Relaxed point defects in Cu2ZnGeTe3S (Cm)

Each is one defect in a periodic cell, named by the atoms that it adds and removes. Nearby atoms may have rearranged, and its site needn't be the most stable one. Unless it was free, the lattice is the bulk crystal's, which may come from another functional.

One S vacancy (Cu12Ge6S5Te18Zn6, charge -2), loosely relaxed in r2SCAN+rVV10:
47
Lattice="4.0355 -8.263 -5.7818 4.1492 -8.263 5.7747 -8.1847 -8.263 0.0071" pbc="T T T"
S -0.05 -12.384 -4.456
Zn -2.826 -16.6 -3.792
Ge 2.437 -8.234 -3.174
Ge -1.933 -12.454 -3.07
Zn 1.896 -12.333 -3.083
Te -2.061 -18.443 -1.667
Te -2.086 -14.656 -1.693
Te 2.08 -18.603 -1.471
Te 2.084 -14.444 -1.492
Te -6.104 -10.358 -1.536
Te -2.047 -10.353 -1.484
Te -2.054 -6.211 -1.466
Te 6.253 -14.485 -1.385
Te 2.014 -10.294 -1.444
Te 1.997 -6.184 -1.443
Cu -0.053 -14.705 -0.063
Cu -4.048 -14.242 -0.071
Cu 4.157 -10.533 -0.073
Cu -0.065 -18.468 -0.034
Cu 4.131 -14.275 0.036
Cu -4.077 -10.555 0.014
Cu -4.083 -5.981 0.04
Cu 0.14 -23.588 0.139
Cu 4.107 -18.724 0.105
Cu -0.018 -10.092 0.056
Cu -0.039 -6.321 0.076
Cu 0.156 -1.336 0.142
Te 0.091 -20.887 1.106
Te -4.031 -16.527 1.178
Te 0.019 -12.426 1.191
S 4.178 -12.368 1.248
Te -4.016 -8.281 1.186
Te 0.079 -3.953 1.182
S -0.029 -16.581 1.279
Te 4.163 -16.485 1.334
S -4.078 -12.422 1.298
S 0.015 -8.229 1.346
Zn 6.066 -12.461 2.635
Ge -1.858 -16.534 2.698
Zn 1.872 -16.528 2.705
Zn -2.172 -12.394 2.657
Ge 2.299 -12.321 2.744
Ge -1.883 -8.264 2.725
Zn 1.946 -8.25 2.73
Ge -5.942 -12.4 2.752
Te -1.976 -14.478 4.298
Te 2.199 -10.202 4.488

One Te vacancy (Cu12Ge6S6Te17Zn6, charge -2), loosely relaxed in r2SCAN+rVV10:
47
Lattice="4.0355 -8.263 -5.7818 4.1492 -8.263 5.7747 -8.1847 -8.263 0.0071" pbc="T T T"
S 3.819 -8.268 -4.513
S -0.069 -12.242 -4.346
Zn -2.699 -16.474 -3.002
Zn 1.92 -12.421 -3.036
Ge -1.954 -12.331 -3.024
Ge 1.987 -8.248 -3.024
Te -1.818 -18.506 -1.734
Te 2.125 -18.449 -1.574
Te -1.927 -14.502 -1.562
Te 2.111 -14.537 -1.59
Te 6.172 -14.528 -1.567
Te 2.106 -10.328 -1.462
Te 2.069 -6.13 -1.507
Te -6.174 -10.289 -1.446
Te -2.022 -10.297 -1.379
Te -2.196 -6.49 -1.075
Cu -4.128 -11.047 -0.267
Cu 4.335 -10.366 -0.222
Cu 4.148 -14.169 -0.079
Cu -4.22 -5.552 -0.061
Cu 0.118 -18.325 -0.043
Cu 0.127 -14.667 0.003
Cu -3.998 -14.239 -0.046
Cu 0.075 -6.493 0.046
Cu -0.102 -1.874 0.006
Cu -0.068 -22.897 0.069
Cu 4.075 -18.698 0.073
Cu 0.066 -10.189 0.076
S 4.399 -12.224 1.015
Te 0.042 -4.167 1.128
Te 0.084 -20.604 1.176
Te -3.948 -16.512 1.191
Te 4.017 -16.389 1.23
S 0.024 -16.523 1.297
Te 0.036 -12.462 1.278
S 0.147 -8.323 1.345
S -4.042 -12.472 1.389
Ge -2.074 -8.255 2.26
Zn 6.038 -12.322 2.586
Ge -1.801 -16.49 2.721
Ge 2.447 -12.717 2.682
Ge -5.992 -12.466 2.651
Zn 2.007 -8.438 2.7
Zn 1.842 -16.493 2.787
Zn -2.093 -12.334 2.781
Te 2.054 -10.486 4.283
Te -2.032 -14.461 4.381

One Cu vacancy (Cu11Ge6S6Te18Zn6, charge -1), loosely relaxed in r2SCAN+rVV10:
47
Lattice="4.0355 -8.263 -5.7818 4.1492 -8.263 5.7747 -8.1847 -8.263 0.0071" pbc="T T T"
S -0.055 -12.392 -4.471
S 3.988 -8.239 -4.477
Zn -2.277 -16.512 -3.137
Ge -1.937 -12.373 -3.101
Zn 1.889 -12.393 -3.119
Ge 2.209 -8.293 -3.076
Te -2.034 -18.558 -1.503
Te 2.034 -18.589 -1.504
Te 2.097 -14.462 -1.499
Te -2.026 -14.44 -1.502
Te -6.13 -10.335 -1.529
Te -2.054 -10.318 -1.484
Te 2.05 -10.341 -1.469
Te -2.068 -6.175 -1.494
Te 2.056 -6.197 -1.515
Te 6.296 -14.398 -1.44
Cu 4.18 -14.247 -0.052
Cu 4.092 -18.811 -0.01
Cu 0.031 -14.671 -0.009
Cu -4.088 -14.231 0.003
Cu -4.113 -10.543 0.017
Cu 4.116 -10.537 0.013
Cu -0.01 -10.103 0.019
Cu -0.002 -6.414 -0.013
Cu -4.165 -5.951 -0.049
Cu 0.01 -1.818 0.018
Cu -0.011 -18.427 0.059
Te 0.133 -20.77 1.083
Te -4.009 -16.518 1.194
Te 4.18 -16.534 1.182
Te 0.064 -12.406 1.196
Te -4.038 -8.245 1.166
Te 0.067 -4.128 1.161
S 0.016 -16.53 1.288
S -4.111 -12.39 1.326
S 4.105 -12.408 1.288
S 0.009 -8.248 1.317
Zn 6.107 -12.398 2.589
Ge -1.83 -16.482 2.718
Zn 1.949 -16.518 2.659
Zn -2.161 -12.462 2.715
Ge -5.979 -12.398 2.727
Ge 2.248 -12.375 2.696
Ge -1.87 -8.265 2.692
Zn 1.945 -8.175 2.711
Te 2.113 -10.3 4.281
Te -2.114 -14.504 4.359

One Ge vacancy (Cu12Ge5S6Te18Zn6, charge -3, atomic moments summing to 0.8 μB), loosely relaxed in r2SCAN+rVV10:
47
Lattice="4.0355 -8.263 -5.7818 4.1492 -8.263 5.7747 -8.1847 -8.263 0.0071" pbc="T T T"
S -0.051 -12.368 -4.456
S 4.065 -8.321 -4.514
Zn -2.319 -16.533 -3.193
Ge -1.911 -12.387 -3.071
Zn 1.904 -12.218 -3.023
Te -6.079 -10.418 -1.563
Te 2.013 -10.116 -1.572
Te 2.07 -6.429 -1.631
Te -2.061 -18.582 -1.477
Te 2.075 -18.567 -1.484
Te -2.068 -14.459 -1.501
Te 2.066 -14.396 -1.507
Te -2.037 -10.292 -1.511
Te -2.03 -6.191 -1.484
Te 6.134 -14.462 -1.447
Cu -4.207 -14.213 -0.053
Cu 3.967 -10.571 -0.058
Cu 0.044 -23.012 0.014
Cu -0.004 -18.389 0.01
Cu -0.002 -14.668 -0.03
Cu -4.069 -10.542 0.012
Cu 0.031 -10.117 -0.008
Cu 0.111 -6.418 -0.036
Cu -4.089 -5.949 0.007
Cu 0.112 -1.858 -0.024
Cu 4.094 -18.701 0.102
Cu 4.05 -14.322 0.089
Te -4.039 -16.516 1.15
Te 0.088 -20.696 1.17
Te 0.06 -12.395 1.178
Te -4.018 -8.258 1.199
Te 0.051 -4.155 1.178
S -0.009 -16.516 1.291
S -4.106 -12.402 1.311
S 4.085 -12.395 1.3
S 0.003 -8.264 1.307
Te 4.266 -16.513 1.362
Zn 1.998 -16.492 2.522
Ge -1.879 -16.544 2.697
Zn 6.014 -12.587 2.732
Ge -5.981 -12.4 2.722
Zn -2.171 -12.354 2.667
Ge 2.237 -12.37 2.726
Zn 1.946 -8.257 2.678
Ge -1.852 -8.226 2.713
Te -1.972 -14.437 4.264
Te 2.119 -10.306 4.342

One interstitial S atom (Cu12Ge6S7Te18Zn6, charge -1, atomic moments summing to 0.7 μB), loosely relaxed in r2SCAN+rVV10:
49
Lattice="4.0355 -8.263 -5.7818 4.1492 -8.263 5.7747 -8.1847 -8.263 0.0071" pbc="T T T"
S -4.105 -16.527 -4.408
S -0.081 -12.452 -4.417
Zn 1.914 -12.391 -3.128
Ge 2.21 -8.271 -3.05
Zn -2.211 -16.599 -3.022
Ge -1.922 -12.426 -3.028
Te 6.329 -14.637 -1.686
Te -6.263 -10.298 -1.575
Te 1.993 -18.595 -1.496
Te 2.121 -14.469 -1.516
Te -2.108 -10.318 -1.51
Te 1.981 -10.337 -1.496
Te 2.021 -6.201 -1.462
Te -2.062 -6.126 -1.463
Te -2.075 -18.695 -1.439
Te -1.971 -14.509 -1.445
Cu 4.294 -14.443 -0.206
Cu -4.102 -13.978 -0.122
Cu -4.214 -10.507 -0.1
Cu 0.06 -22.982 0.025
Cu -0.014 -18.382 0.038
Cu 0.127 -14.664 0.03
Cu 3.999 -10.669 0.019
Cu -0.101 -10.161 0.008
Cu -0.048 -6.436 0.029
Cu -4.101 -5.995 0.035
Cu -0.072 -1.824 0.059
Cu 3.844 -18.824 0.258
Te -3.479 -16.325 0.772
S 4.304 -12.659 1.108
Te 0.096 -20.702 1.188
Te 4.184 -16.523 1.241
Te 0.077 -12.399 1.214
Te -4.134 -8.285 1.181
Te 0.111 -4.147 1.17
S 0.217 -16.53 1.303
S -4.084 -12.283 1.303
S -0.181 -8.301 1.294
S 3.303 -9.662 2.047
Ge -1.644 -16.477 2.649
Zn -2.13 -12.384 2.634
Zn 6.043 -12.435 2.603
Ge -5.925 -12.451 2.705
Ge 2.394 -12.252 2.666
Ge -2.003 -8.277 2.7
Zn 2.042 -16.445 2.772
Zn 1.523 -8.49 2.806
Te -1.949 -14.446 4.268
Te 1.875 -10.393 4.646

One interstitial Te atom (Cu12Ge6S6Te19Zn6, charge -2), loosely relaxed in r2SCAN+rVV10:
49
Lattice="4.0355 -8.263 -5.7818 4.1492 -8.263 5.7747 -8.1847 -8.263 0.0071" pbc="T T T"
S -3.171 -16.626 -5.092
Te 2.308 -8.067 -4.719
S -0.148 -12.375 -4.502
Zn 1.793 -12.278 -3.165
Ge -1.953 -12.331 -3.051
Zn -2.413 -16.516 -2.942
Ge 3.246 -8.266 -2.329
Te -5.955 -10.506 -1.807
Te 1.992 -18.651 -1.637
Te 2.01 -14.388 -1.629
Te 6.181 -14.375 -1.527
Te -2.07 -18.649 -1.432
Te -2.069 -14.363 -1.433
Te 1.926 -10.353 -1.421
Te -2.079 -10.269 -1.439
Te -2.104 -6.157 -1.435
Te 1.893 -6.196 -1.379
Cu 0.266 -2.011 -0.3
Cu 0.202 -22.939 -0.162
Cu 3.981 -18.84 -0.081
Cu 0.032 -14.704 -0.05
Cu 4.015 -14.287 -0.084
Cu 0.022 -18.427 -0.018
Cu -4.182 -14.202 0.012
Cu 4.015 -10.646 0.022
Cu -4.134 -10.459 0.006
Cu -4.157 -5.986 0.04
Cu -0.066 -10.073 0.086
Cu -0.115 -6.377 0.142
Te 0.119 -20.745 1.104
Te 3.611 -16.577 1.096
Te 0.078 -12.416 1.108
Te 4.071 -8.287 1.135
S -0.094 -16.552 1.231
S -4.188 -12.323 1.243
Te -0.017 -4.044 1.158
S 4.044 -12.501 1.292
Te -4.092 -8.239 1.268
S -0.003 -8.247 1.364
Zn 6.046 -12.67 2.513
Zn -2.187 -12.351 2.455
Ge -1.933 -16.567 2.618
Ge -6.025 -12.354 2.643
Ge 2.187 -12.381 2.705
Ge -1.9 -8.25 2.662
Zn 1.927 -8.249 2.727
Zn 1.692 -16.468 2.763
Te -1.875 -14.391 4.036
Te 2.125 -10.323 4.334

One interstitial Te atom (Cu12Ge6S6Te19Zn6, charge -1, atomic moments summing to 0.8 μB), loosely relaxed in r2SCAN+rVV10:
49
Lattice="4.0355 -8.263 -5.7818 4.1492 -8.263 5.7747 -8.1847 -8.263 0.0071" pbc="T T T"
S -3.098 -16.568 -5.087
Te 2.413 -8.253 -4.732
S -0.117 -12.336 -4.512
Ge -1.923 -12.343 -3.063
Zn 1.807 -12.277 -3.143
Zn -2.288 -16.52 -2.937
Ge 3.32 -8.283 -2.286
Te -6.062 -10.462 -1.708
Te 1.967 -18.626 -1.618
Te 1.979 -14.382 -1.599
Te 6.151 -14.422 -1.559
Te -2.112 -6.183 -1.457
Te 1.887 -6.213 -1.455
Te -2.066 -18.66 -1.425
Te -2.069 -14.362 -1.44
Te -2.102 -10.297 -1.45
Te 1.912 -10.337 -1.414
Cu 0.091 -1.91 -0.183
Cu 0.104 -22.943 -0.126
Cu 4.003 -18.818 -0.127
Cu 4.014 -14.254 -0.12
Cu 0.006 -18.415 0.015
Cu 0.006 -14.724 -0.024
Cu -4.212 -14.187 -0.03
Cu 4.004 -10.624 0.014
Cu -4.155 -10.467 0.007
Cu -4.146 -5.948 0.034
Cu -0.099 -10.09 0.081
Cu -0.109 -6.382 0.091
Te 0.107 -20.724 1.146
Te 3.697 -16.541 1.078
Te 0.048 -12.431 1.112
Te 4.102 -8.267 1.121
S -4.192 -12.337 1.247
Te -4.008 -8.225 1.246
Te -0.013 -4.069 1.173
S -0.101 -16.555 1.276
S 4.063 -12.486 1.268
S -0.007 -8.244 1.335
Zn 6.036 -12.583 2.55
Zn -2.212 -12.346 2.497
Ge 2.193 -12.465 2.637
Ge -1.941 -16.542 2.655
Zn 1.74 -16.507 2.741
Ge -6.015 -12.357 2.655
Zn 1.936 -8.279 2.658
Ge -1.863 -8.231 2.689
Te -1.912 -14.376 4.099
Te 2.089 -10.403 4.202

S in place of one Cu atom (Cu11Ge6S7Te18Zn6, charge +1), loosely relaxed in r2SCAN+rVV10:
48
Lattice="4.0355 -8.263 -5.7818 4.1492 -8.263 5.7747 -8.1847 -8.263 0.0071" pbc="T T T"
S -0.058 -12.402 -4.522
S 4.026 -8.706 -4.179
Zn 1.852 -12.4 -3.132
Ge -1.92 -12.349 -3.15
Zn -2.008 -16.543 -3.027
Ge 2.072 -8.404 -2.883
Te 2.08 -18.56 -1.562
Te -2.065 -18.619 -1.466
Te 2.102 -14.452 -1.511
Te -2.055 -14.407 -1.546
Te 6.198 -14.381 -1.469
Te -6.11 -10.266 -1.539
Te -2.041 -10.299 -1.54
Te -2.067 -6.18 -1.508
Te 2.074 -6.174 -1.534
Te 1.969 -10.455 -1.361
Cu 0.019 -18.182 -0.113
Cu 0.017 -14.678 -0.076
Cu 0.005 -6.427 -0.059
Cu -4.199 -5.94 -0.11
Cu 0.014 -1.962 -0.078
Cu 4.094 -18.807 -0.023
Cu 4.122 -14.253 0.009
Cu -4.096 -14.234 -0.017
Cu 4.076 -10.568 0.035
Cu -4.085 -10.507 -0.039
Cu -0.087 -10.106 0.079
S -0.38 -23.385 0.722
Te 0.083 -20.52 1.038
Te -3.997 -16.525 1.129
Te -3.99 -8.235 1.116
Te 4.224 -16.553 1.167
S -4.071 -12.358 1.232
Te 0.086 -12.425 1.154
Te 0.086 -4.183 1.18
S 0.044 -16.466 1.293
S 4.103 -12.42 1.316
S 0.039 -8.236 1.308
Zn 1.988 -16.487 2.63
Ge -5.899 -12.372 2.641
Zn -2.125 -12.371 2.599
Zn 6.086 -12.345 2.607
Ge -1.839 -16.442 2.661
Ge 2.236 -12.388 2.688
Ge -1.834 -8.227 2.666
Zn 2.012 -8.217 2.665
Te -2.087 -14.402 4.185
Te 2.103 -10.315 4.261

Te in place of one Cu atom (Cu11Ge6S6Te19Zn6, charge +3), loosely relaxed in r2SCAN+rVV10:
48
Lattice="4.0355 -8.263 -5.7818 4.1492 -8.263 5.7747 -8.1847 -8.263 0.0071" pbc="T T T"
S -0.05 -12.429 -4.496
S 3.905 -8.563 -4.195
Zn 1.896 -12.35 -3.142
Zn -2.244 -16.619 -2.998
Ge -1.806 -12.421 -3.006
Ge 2.027 -8.37 -2.924
Te 2.089 -18.526 -1.556
Te -2.015 -14.5 -1.468
Te 5.988 -14.467 -1.519
Te 2.138 -14.407 -1.508
Te -6.139 -10.25 -1.515
Te -2.094 -10.345 -1.471
Te -1.98 -6.243 -1.456
Te 2.061 -6.209 -1.486
Te -2.084 -18.667 -1.395
Te 1.952 -10.402 -1.375
Te 0.589 -23.006 -0.071
Cu 0.035 -18.322 -0.102
Cu 0.083 -14.738 -0.061
Cu 4.09 -18.843 0.003
Cu -4.078 -14.271 -0.011
Cu 4.023 -10.573 0.048
Cu -4.135 -10.523 0.013
Cu 0.046 -6.427 0.025
Cu -4.091 -6.027 0.002
Cu -0.014 -1.862 -0.026
Cu -0.098 -10.096 0.056
Cu 4.079 -14.288 0.152
Te 0.121 -12.435 1.095
Te 0.061 -4.142 1.143
Te 0.12 -20.514 1.248
Te 4.126 -16.6 1.22
Te -4.056 -16.533 1.153
S -4.192 -12.406 1.235
Te -4.095 -8.282 1.206
S 0.027 -16.562 1.27
S -0.031 -8.257 1.31
S 4.037 -12.399 1.356
Zn -2.223 -11.995 2.336
Ge -1.86 -16.518 2.588
Zn 1.92 -16.554 2.679
Ge -6 -12.365 2.693
Ge 2.191 -12.41 2.748
Zn 5.922 -12.418 2.716
Zn 1.909 -8.321 2.65
Ge -1.887 -8.194 2.682
Te -1.551 -14.144 3.787
Te 2.083 -10.338 4.299

Te in place of one Cu atom (Cu11Ge6S6Te19Zn6, charge +1), loosely relaxed in r2SCAN+rVV10:
48
Lattice="4.0355 -8.263 -5.7818 4.1492 -8.263 5.7747 -8.1847 -8.263 0.0071" pbc="T T T"
Te -3.575 -15.632 -5.24
S -0.063 -12.342 -4.515
S 3.687 -9.142 -3.724
Zn -1.96 -16.36 -3.116
Zn 1.846 -12.389 -3.143
Ge -1.904 -12.311 -3.105
Ge 1.712 -8.45 -2.882
Te 2.071 -18.561 -1.566
Te 6.304 -14.294 -1.551
Te -6.128 -10.327 -1.552
Te 2.076 -6.23 -1.575
Te -2.04 -18.507 -1.54
Te 2.111 -14.437 -1.517
Te -1.992 -14.342 -1.477
Te -2.068 -10.255 -1.521
Te -1.982 -6.15 -1.528
Te 1.879 -10.495 -1.299
Cu 0.011 -18.33 -0.079
Cu 4.214 -14.177 -0.105
Cu -4.025 -5.898 -0.057
Cu 4.109 -18.766 -0.046
Cu 0.07 -14.711 -0.012
Cu -4.086 -14.208 -0.038
Cu -4.114 -10.455 -0.035
Cu 4.099 -10.501 -0.041
Cu 0.065 -6.466 -0.044
Cu 0.07 -1.769 0.014
Cu -0.142 -10.174 0.153
Te 0.104 -20.652 1.102
Te -4.047 -16.484 1.118
Te 4.016 -16.477 1.092
Te -3.867 -8.193 1.138
Te 0.002 -4.182 1.089
S 4.071 -12.355 1.243
S -4.211 -12.331 1.206
S -0.052 -16.553 1.296
Te 0.019 -12.476 1.25
S 0.062 -8.259 1.31
Zn -2.313 -12.264 2.537
Ge -1.92 -16.484 2.646
Zn 1.868 -16.461 2.635
Zn 6.005 -12.445 2.559
Ge -6.051 -12.307 2.636
Ge 2.241 -12.333 2.699
Ge -1.776 -8.219 2.678
Zn 1.978 -8.141 2.686
Te -1.851 -14.334 4.123
Te 2.126 -10.243 4.259

Te in place of one Cu atom (Cu11Ge6S6Te19Zn6, charge +2, atomic moments summing to 0.7 μB), loosely relaxed in r2SCAN+rVV10:
48
Lattice="4.0355 -8.263 -5.7818 4.1492 -8.263 5.7747 -8.1847 -8.263 0.0071" pbc="T T T"
S -0.06 -12.399 -4.485
S 3.912 -8.634 -4.141
Zn 1.875 -12.392 -3.121
Zn -2.206 -16.587 -2.956
Ge -1.822 -12.367 -2.987
Ge 1.98 -8.383 -2.959
Te 2.086 -18.566 -1.568
Te 2.099 -14.444 -1.493
Te 6.179 -14.418 -1.516
Te -6.157 -10.261 -1.536
Te -2.086 -10.287 -1.457
Te -1.98 -6.213 -1.462
Te 2.034 -6.221 -1.519
Te -2.078 -18.669 -1.412
Te -2.052 -14.452 -1.45
Te 1.944 -10.407 -1.389
Cu 0.039 -18.366 -0.103
Cu 4.098 -18.83 -0.013
Cu 0.037 -14.743 -0.046
Cu -4.132 -14.26 -0.011
Cu 4.145 -14.27 0.001
Cu 4.03 -10.578 0.024
Cu -4.152 -10.493 -0.009
Cu 0.044 -6.433 0.028
Cu -4.085 -6.006 0.037
Cu -0.028 -1.886 -0.027
Cu -0.086 -10.08 0.062
Te 0.884 -23.102 0.206
Te -4.067 -16.535 1.125
Te 0.081 -12.423 1.098
Te 0.022 -4.154 1.148
Te 4.098 -16.563 1.164
S -4.249 -12.377 1.209
Te -4.063 -8.279 1.236
Te 0.127 -20.567 1.253
S 0.008 -16.59 1.255
S 4.024 -12.422 1.305
S -0.006 -8.249 1.333
Zn -2.292 -12.066 2.355
Ge -1.884 -16.521 2.572
Zn 1.911 -16.513 2.657
Ge -6.044 -12.384 2.692
Ge 2.185 -12.397 2.72
Zn 5.884 -12.421 2.691
Ge -1.859 -8.211 2.694
Zn 1.926 -8.224 2.685
Te -1.556 -14.182 3.777
Te 2.088 -10.311 4.267

Te in place of one Zn atom (Cu12Ge6S6Te19Zn5, charge +2), loosely relaxed in r2SCAN+rVV10:
48
Lattice="4.0355 -8.263 -5.7818 4.1492 -8.263 5.7747 -8.1847 -8.263 0.0071" pbc="T T T"
S 3.21 -8.183 -4.981
S -0.048 -12.357 -4.479
Te -2.865 -16.658 -3.295
Ge -1.898 -12.378 -3.067
Zn 1.881 -12.371 -3.132
Ge 1.852 -8.251 -3.116
Te 2.107 -18.597 -1.545
Te -1.921 -14.468 -1.46
Te 2.098 -14.442 -1.544
Te 6.153 -14.395 -1.533
Te 2.162 -10.311 -1.535
Te 2.132 -6.203 -1.532
Te -1.917 -18.67 -1.394
Te -6.084 -10.312 -1.424
Te -1.961 -10.337 -1.42
Te -1.99 -6.263 -1.411
Cu 0.03 -22.792 -0.035
Cu 4.131 -18.799 -0.025
Cu 0.114 -14.729 0.032
Cu -3.987 -14.27 -0.003
Cu 4.109 -14.238 -0.029
Cu 0.14 -10.124 -0.018
Cu 0.125 -6.428 -0.011
Cu 0.146 -18.331 0.051
Cu 4.194 -10.612 0.057
Cu -4.008 -10.488 0.062
Cu -4.022 -5.989 0.083
Cu 0.037 -1.84 0.051
Te 3.898 -16.527 1.14
Te 0.054 -12.434 1.146
Te 0.071 -4.133 1.144
Te 0.058 -20.613 1.23
Te -3.98 -16.557 1.189
Te -3.833 -8.254 1.219
S -4.09 -12.414 1.271
S 4.062 -12.448 1.336
S 0.155 -8.28 1.285
S -0.033 -16.53 1.382
Ge -5.958 -12.386 2.649
Zn -2.173 -12.405 2.644
Zn 1.844 -16.556 2.739
Ge 2.185 -12.48 2.713
Zn 5.973 -12.374 2.709
Ge -1.698 -8.256 2.675
Zn 2.025 -8.281 2.692
Ge -1.89 -16.506 2.765
Te -1.911 -14.42 4.337
Te 2.144 -10.406 4.261

Te in place of one Zn atom (Cu12Ge6S6Te19Zn5, charge +1, atomic moments summing to 0.7 μB), loosely relaxed in r2SCAN+rVV10:
48
Lattice="4.0355 -8.263 -5.7818 4.1492 -8.263 5.7747 -8.1847 -8.263 0.0071" pbc="T T T"
S 3.184 -8.176 -5.013
S -0.041 -12.36 -4.484
Te -2.955 -16.658 -3.261
Ge -1.877 -12.366 -3.066
Zn 1.885 -12.388 -3.13
Ge 1.861 -8.255 -3.119
Te 2.114 -18.589 -1.549
Te -1.933 -14.458 -1.481
Te 2.101 -14.452 -1.54
Te 6.166 -14.41 -1.529
Te 2.144 -10.32 -1.535
Te 2.126 -6.201 -1.53
Te -1.926 -18.667 -1.415
Te -6.09 -10.3 -1.423
Te -1.985 -10.344 -1.411
Te -2.002 -6.251 -1.419
Cu 0.045 -22.785 -0.016
Cu 4.134 -18.795 -0.027
Cu 0.136 -18.325 0.033
Cu 0.096 -14.726 0.014
Cu 4.11 -14.252 -0.022
Cu -3.989 -14.249 -0.013
Cu 4.188 -10.602 0.037
Cu 0.122 -10.125 -0.015
Cu 0.111 -6.432 -0.02
Cu -4.026 -10.49 0.074
Cu -4.029 -5.998 0.091
Cu 0.041 -1.839 0.082
Te 0.07 -12.436 1.143
Te 0.072 -20.6 1.235
Te -3.969 -16.548 1.172
Te 3.886 -16.532 1.158
Te 0.074 -4.138 1.152
S -4.085 -12.407 1.285
S 4.082 -12.44 1.321
Te -3.831 -8.255 1.252
S 0.186 -8.277 1.289
S -0.038 -16.525 1.373
Zn -2.153 -12.406 2.649
Zn 1.837 -16.561 2.748
Ge 2.21 -12.485 2.703
Ge -5.951 -12.397 2.66
Zn 5.986 -12.366 2.71
Ge -1.677 -8.255 2.655
Zn 2.056 -8.294 2.699
Ge -1.883 -16.508 2.761
Te -1.914 -14.427 4.333
Te 2.156 -10.42 4.26

Cu in place of one S atom (Cu13Ge6S5Te18Zn6, charge +1), relaxed in r2SCAN+rVV10:
48
Lattice="4.0355 -8.263 -5.7818 4.1492 -8.263 5.7747 -8.1847 -8.263 0.0071" pbc="T T T"
Cu 4.025 -8.222 -4.786
S -0.061 -12.396 -4.452
Zn -2.257 -16.533 -3.228
Ge 2.317 -8.284 -3.151
Ge -1.922 -12.419 -3.059
Zn 1.848 -12.402 -3.058
Te -2.084 -18.555 -1.509
Te 2.04 -18.593 -1.453
Te -2.076 -14.502 -1.521
Te 2.062 -14.468 -1.457
Te 6.119 -14.476 -1.475
Te -6.022 -10.323 -1.478
Te -2.018 -10.329 -1.501
Te 2.028 -10.313 -1.496
Te -2.002 -6.2 -1.494
Te 2.026 -6.248 -1.492
Cu 0.098 -22.65 -0.248
Cu 0.062 -2.103 -0.199
Cu -0.05 -18.369 0.001
Cu -0.017 -14.677 0.004
Cu -4.121 -14.248 -0.012
Cu 4.051 -10.567 -0.006
Cu -0.002 -10.1 0.016
Cu 0.002 -6.419 0.04
Cu 4.067 -18.778 0.072
Cu 4.089 -14.283 0.077
Cu -3.997 -10.568 0.06
Cu -3.984 -5.98 0.065
Te 0.017 -20.651 1.231
Te -4.044 -16.542 1.172
Te 0.065 -12.394 1.161
Te -3.988 -8.282 1.174
Te 0.079 -4.15 1.23
S -0.038 -16.526 1.316
Te 4.18 -16.536 1.277
S -4.071 -12.429 1.325
S 4.074 -12.394 1.323
S -0.024 -8.274 1.326
Ge -1.895 -16.525 2.69
Zn 1.886 -16.524 2.666
Ge -5.922 -12.383 2.733
Zn -2.144 -12.356 2.673
Ge 2.22 -12.385 2.709
Zn 5.968 -12.435 2.721
Zn 1.925 -8.272 2.657
Ge -1.875 -8.27 2.752
Te -1.836 -14.448 4.279
Te 2.056 -10.315 4.316

Cu in place of one S atom (Cu13Ge6S5Te18Zn6, charge -1), loosely relaxed in r2SCAN+rVV10:
48
Lattice="4.0355 -8.263 -5.7818 4.1492 -8.263 5.7747 -8.1847 -8.263 0.0071" pbc="T T T"
S -0.101 -12.369 -4.51
Zn -2.46 -16.47 -3.674
Ge 2.384 -8.021 -3.611
Ge -1.918 -12.441 -3.06
Zn 1.821 -12.316 -3.141
Cu 4.036 -9.946 -3
Te -1.942 -18.543 -1.576
Te -2.037 -14.593 -1.613
Te 1.895 -10.154 -1.629
Te 2.038 -6.201 -1.564
Te 2.056 -18.586 -1.5
Te 2.08 -14.385 -1.54
Te -2.035 -10.362 -1.479
Te -6.115 -10.31 -1.495
Te -2.063 -6.167 -1.519
Te 6.286 -14.498 -1.312
Cu 4.041 -10.515 -0.234
Cu -0.01 -14.668 -0.055
Cu -4.073 -14.253 -0.076
Cu 0.004 -6.417 -0.05
Cu 4.138 -18.746 -0.029
Cu 4.107 -14.247 -0.008
Cu -4.062 -10.573 0.016
Cu -4.109 -5.947 -0.031
Cu 0.028 -18.461 0.093
Cu -0.06 -10.051 0.132
Cu 0.356 -1.351 0.374
Cu 0.055 -23.602 0.491
Te -4.068 -16.539 1.144
Te -3.94 -8.255 1.136
Te 0.069 -3.951 1.142
Te 0.073 -20.874 1.175
Te 3.981 -16.504 1.202
Te 0.066 -12.398 1.19
S 4.069 -12.325 1.22
S -0.07 -16.535 1.293
S -4.066 -12.437 1.283
S 0.027 -8.177 1.387
Zn 5.974 -12.389 2.645
Ge -1.915 -16.504 2.694
Zn 1.846 -16.549 2.674
Ge -5.91 -12.475 2.748
Zn -2.18 -12.41 2.686
Ge 2.26 -12.338 2.703
Ge -1.875 -8.226 2.719
Zn 1.969 -8.24 2.775
Te -2.066 -14.491 4.354
Te 2.241 -10.304 4.387
